Relaxed structures: ZnN6

The amount of Au in ZnN6 was varied, by putting it in place of one Zn atom in cells of 56 and 28 atoms. In each cell the atoms and the lattice relaxed.

Au substituting for Zn in ZnN6 (C2), 12.5% Au, spin-polarized, relaxed in HSE06:
56
Lattice="3.3364 6.0372 -6.8614 3.3018 -6.0424 -6.8815 -10.7436 -0.0362 0.8645" pbc="T T T"
Zn 4.895 -0.116 -13.006
N 4.991 0.838 -11.257
N -0.477 -1.98 -11.001
N -1.687 0.987 -11.046
N 3.098 -2.068 -10.448
N -0.252 -2.07 -9.869
N -1.856 0.886 -9.937
N 1.454 0.974 -9.75
N -4.305 -2.235 -9.561
N -5.244 0.822 -9.351
N -0.136 3.881 -8.834
N -0.015 -2.066 -8.735
N 1.126 1.049 -8.677
N -4.572 -2.178 -8.465
N -4.726 0.923 -8.31
N 0.759 1.149 -7.52
N 0.78 -4.812 -7.421
N -4.886 -2.1 -7.296
N 3.166 2.88 -7.263
Zn -0.287 -3.09 -7.055
Zn -0.271 2.89 -7.107
N 3.234 3.989 -7.096
N -4.597 4.257 -7.121
N 3.302 5.195 -6.914
N -2.097 -5.069 -6.66
N -2.1 -3.85 -6.569
Au -5.629 -0.136 -6.642
N -2.17 -0.169 -6.474
N -2.115 0.953 -6.457
N -2.057 2.172 -6.437
Zn 1.526 -0.104 -6.174
Zn -3.897 -3.178 -5.911
Zn -3.791 3 -5.804
N 0.466 4.239 -5.797
N 0.465 -1.807 -5.733
N -7.359 -0.925 -5.609
N -7.341 -3.265 -5.461
N -7.35 -2.141 -5.534
N -4.828 -4.922 -5.377
N -5.091 1.515 -5.322
N 0.18 -1.919 -4.555
N 0.114 4.096 -4.639
N 1.233 0.997 -4.541
N -3.975 -2.117 -4.231
N -5.405 1.371 -4.159
N -0.069 -1.999 -3.461
N 1.525 0.953 -3.421
N -3.725 -2.183 -3.101
N -5.698 1.24 -3.076
N -2.069 0.92 -2.819
N -7.305 -1.96 -2.506
N -2.282 1.059 -1.721
N -7.602 -1.879 -1.424
N -8.93 0.963 -1.437
N -5.393 -0.146 0.137
Zn -9.009 -0.121 0.227

Au substituting for Zn in ZnN6 (C2), 25% Au, spin-polarized, relaxed in HSE06:
28
Lattice="5.2862 -3.1399 -0.6533 1.8146 3.1982 6.4506 -3.4242 -6.0795 6.905" pbc="T T T"
N 3.655 -2.154 1.82
N 4.101 -2.18 2.888
N -0.4 -2.158 3.305
N 4.568 -2.12 3.958
N -0.625 -2.116 4.411
Au 3.595 -3.148 5.559
N -0.894 -2.036 5.591
Zn -1.711 -6.222 6.126
N 1.596 0.02 6.433
N 1.702 1.138 6.432
N 1.796 2.356 6.439
Zn 5.402 0.061 6.527
N 1.927 -3.905 6.655
N 1.976 -5.114 6.816
N 4.098 -1.445 6.896
N 2.015 -6.227 6.97
Zn 0.034 -3.165 6.964
N -0.897 -4.932 7.421
N 3.678 -1.566 8.028
N -1.134 -5.091 8.602
N -0.234 -2.075 8.609
N 3.283 -1.682 9.081
N -1.347 -5.224 9.7
N -0.029 -2.077 9.748
N 1.931 -4.837 9.926
N 0.168 -1.985 10.886
N 1.604 -4.756 11
N 1.246 -4.658 12.159

Au substituting for Zn in ZnN6 (C2), 25% Au, spin-polarized, relaxed in r2SCAN:
28
Lattice="5.2408 -2.9742 -0.6378 1.7969 3.033 6.2634 -3.464 -5.8842 6.7841" pbc="T T T"
N 3.661 -1.873 1.763
N 4.073 -1.931 2.853
N -0.354 -2.045 3.115
N 4.515 -1.886 3.943
N -0.624 -2.049 4.223
Au 3.466 -2.971 5.435
N -0.952 -2.017 5.391
Zn -1.778 -6.035 6.031
N 1.522 -0.191 6.186
N 1.668 0.931 6.226
N 1.795 2.148 6.279
Zn 5.4 0.049 6.383
N 1.871 -5.028 6.526
N 1.831 -3.806 6.483
N 1.907 -6.161 6.574
Zn -0.022 -3.059 6.805
N 4.075 -1.368 6.87
N -0.915 -4.812 7.339
N 3.687 -1.52 8.01
N -0.355 -1.92 8.384
N -1.182 -4.909 8.523
N 3.311 -1.679 9.077
N -0.122 -1.963 9.527
N -1.419 -4.981 9.632
N 1.853 -4.78 9.587
N 1.52 -4.692 10.668
N 0.102 -1.893 10.669
N 1.151 -4.595 11.825

Au substituting for Zn in ZnN6 (C2), 25% Au, spin-polarized, relaxed in HISS:
28
Lattice="5.2405 -3.115 -0.6682 1.7856 3.1869 6.4218 -3.4071 -6.0103 6.8611" pbc="T T T"
N 3.621 -2.151 1.801
N 4.081 -2.146 2.855
N -0.489 -2.155 3.276
N 4.55 -2.077 3.911
N -0.673 -2.093 4.376
Au 3.627 -3.123 5.557
N -0.893 -1.998 5.56
Zn -1.708 -6.145 6.084
N 1.567 0.038 6.421
N 1.673 1.144 6.412
N 1.768 2.356 6.412
Zn 5.34 0.085 6.477
N 1.917 -3.869 6.613
N 1.963 -5.069 6.792
N 4.039 -1.417 6.839
Zn 0.043 -3.134 6.909
N 2.001 -6.169 6.959
N -0.89 -4.878 7.374
N 3.602 -1.515 7.962
N -1.128 -5.041 8.548
N -0.229 -2.05 8.55
N 3.198 -1.602 9
N -1.344 -5.179 9.633
N -0.052 -2.029 9.683
N 1.877 -4.747 9.85
N 0.117 -1.931 10.816
N 1.559 -4.67 10.915
N 1.209 -4.576 12.07
